Relaxed structures: Fm-3m SrO(100) on P4/mmm TlAlF4(001)

2 cells of SrO(100) on 2 of TlAlF4(001), with [010] along [110]; the film is strained by −0.5% and −0.5% in the plane and +0.5% along its normal. The learned potential PET-MAD placed the film on the substrate, for up to three pairs of terminations. DFT then relaxed up to 6 Å on each side of the interface, with the rest of the substrate held and the rest of the film rigid, and the same atoms of each slab alone.

The interface (6 Al, 24 F, 14 O, 14 Sr and 6 Tl atoms), relaxed in r2SCAN+rVV10:
64
Lattice="3.623 3.623 0 -3.623 3.623 0 0 0 50.4" pbc="T T F"
Tl -3.619 3.625 7.443
F 1.804 1.823 8.332
F 1.816 5.413 8.333
F 0.002 1.495 10.106
Al -1.81 1.812 10.098
F -1.52 3.623 10.096
F 1.514 3.623 10.131
Al -1.81 5.435 10.097
F 0.002 5.756 10.089
F -1.814 1.827 11.864
F -1.799 5.423 11.864
Tl 0 0 13.234
Tl 0 3.623 13.234
F -1.812 1.812 14.593
F 1.811 1.812 14.593
Al -1.812 1.812 16.365
F 0 1.812 16.365
Al 1.811 1.812 16.365
F -1.812 3.623 16.365
F 1.812 3.623 16.365
F 0 5.434 16.365
F -1.812 1.812 18.137
F 1.811 1.812 18.137
Tl 0 0 19.497
Tl 0 3.623 19.497
F -1.709 1.823 20.857
F 1.715 1.82 20.855
F 0.002 5.689 22.487
Al -1.81 1.835 22.622
Al 1.814 1.835 22.621
F -1.571 3.647 22.599
F 1.573 3.647 22.596
F 0.002 1.601 22.728
F -1.691 5.479 24.396
F 1.695 5.475 24.396
Tl 0.004 3.614 25.063
Sr -1.806 1.976 27.537
Sr 1.835 1.977 27.536
O 0.016 3.807 27.629
O 0.016 0.179 27.655
Sr 0.016 0.173 30.111
O -1.797 1.983 30.083
O 1.828 1.983 30.082
Sr 0.015 3.793 30.129
O 0.016 0.173 32.691
Sr -1.796 1.984 32.691
Sr 1.827 1.984 32.691
O 0.016 3.796 32.691
Sr 0.016 0.173 35.279
O -1.796 1.984 35.279
O 1.827 1.984 35.279
Sr 0.016 3.796 35.279
O 0.016 0.173 37.866
Sr -1.796 1.984 37.866
Sr 1.827 1.984 37.866
O 0.016 3.796 37.866
Sr 0.016 0.174 40.453
O -1.797 1.985 40.45
O 1.826 1.985 40.45
Sr 0.016 3.797 40.453
O 0.015 0.169 42.938
O 0.015 3.792 42.938
Sr -1.796 1.984 43.011
Sr 1.827 1.984 43.011

The strained slab of Fm-3m SrO(100) alone (14 O and 14 Sr atoms), relaxed in r2SCAN+rVV10:
28
Lattice="3.623 3.623 0 -3.623 3.623 0 0 0 28.8" pbc="T T F"
O 0.024 0.195 6.744
Sr -1.787 2.008 6.685
Sr 1.836 2.008 6.685
O 0.024 3.818 6.744
Sr 0.024 0.196 9.237
O -1.787 2.008 9.211
O 1.836 2.008 9.211
Sr 0.024 3.819 9.237
O 0.025 0.196 11.813
Sr -1.786 2.008 11.813
Sr 1.837 2.008 11.813
O 0.025 3.819 11.813
Sr 0.025 0.196 14.4
O -1.786 2.008 14.4
O 1.837 2.008 14.4
Sr 0.025 3.819 14.4
O 0.025 0.196 16.987
Sr -1.786 2.008 16.987
Sr 1.837 2.008 16.987
O 0.025 3.819 16.987
Sr 0.025 0.198 19.574
O -1.788 2.009 19.572
O 1.835 2.009 19.572
Sr 0.025 3.821 19.574
O 0.024 0.192 22.059
Sr -1.787 2.008 22.133
Sr 1.836 2.008 22.133
O 0.024 3.815 22.059
